Relaxed crystal structures

Ta6S (P-1), relaxed in r2SCAN+rVV10:
{"group": "P-1", "cell": {"a": 5.226, "b": 7.53, "c": 7.53, "alpha": 113.89, "beta": 98.45, "gamma": 108.97}, "sites": [["Ta", "1a", 0, 0, 0], ["Ta", "1d", 0.5, 0, 0], ["Ta", "2i", 0.0028, 0.3708, 0.295], ["Ta", "2i", 0.1499, 0.7208, 0.15], ["Ta", "2i", 0.2284, 0.0645, 0.6913], ["Ta", "2i", 0.4424, 0.2261, 0.41], ["Ta", "2i", 0.4726, 0.425, 0.1364], ["S", "2i", 0.072, 0.2997, 0.5847]]}

Y3C2 (Fddd), relaxed in r2SCAN+rVV10:
{"group": "Fddd", "origin": 1, "cell": {"a": 10.296, "b": 7.246, "c": 21.765}, "sites": [["Y", "16f", 0, 0.2305, 0], ["Y", "32h", 0.2367, 0.0115, 0.0786], ["C", "16g", 0, 0, 0.0832], ["C", "16g", 0, 0, 0.2513]]}

Y3C2 (Fddd), relaxed in PBEsol:
{"group": "Fddd", "origin": 1, "cell": {"a": 10.191, "b": 7.185, "c": 21.567}, "sites": [["Y", "16f", 0, 0.2311, 0], ["Y", "32h", 0.2378, 0.0112, 0.079], ["C", "16g", 0, 0, 0.0835], ["C", "16g", 0, 0, 0.2513]]}

HfPd3 (P63/mmc), relaxed in r2SCAN+rVV10:
{"group": "P6_3/mmc", "cell": {"a": 5.598, "c": 9.19}, "sites": [["Hf", "2a", 0, 0, 0], ["Hf", "2c", "1/3", "2/3", 0.25], ["Pd", "6g", 0.5, 0, 0], ["Pd", "6h", 0.8308, 0.6616, 0.25]]}

Zr8In (I4/mmm), relaxed in r2SCAN+rVV10:
{"group": "I4/mmm", "cell": {"a": 9.723, "c": 4.332}, "sites": [["Zr", "8h", 0.3341, 0.3341, 0], ["Zr", "8i", 0.3333, 0, 0], ["In", "2a", 0, 0, 0]]}

Zr8In (Cmcm), relaxed in r2SCAN+rVV10:
{"group": "Cmcm", "cell": {"a": 9.55, "b": 16.704, "c": 5.178}, "sites": [["In", "4c", 0, 0.7773, 0.25], ["Zr", "4c", 0, 0.1163, 0.25], ["Zr", "4c", 0, 0.4465, 0.25], ["Zr", "8g", 0.3388, 0.1101, 0.25], ["Zr", "8g", 0.3343, 0.4434, 0.25], ["Zr", "8g", 0.3343, 0.7799, 0.25]]}

Zr8In (Cmcm), no spin, relaxed in r2SCAN+rVV10:
{"group": "Cmcm", "cell": {"a": 9.678, "b": 16.449, "c": 5.172}, "sites": [["In", "4c", 0, 0.1051, 0.25], ["Zr", "4c", 0, 0.7825, 0.25], ["Zr", "4c", 0, 0.4428, 0.25], ["Zr", "8g", 0.3328, 0.1136, 0.25], ["Zr", "8g", 0.3314, 0.4394, 0.25], ["Zr", "8g", 0.3367, 0.7722, 0.25]]}
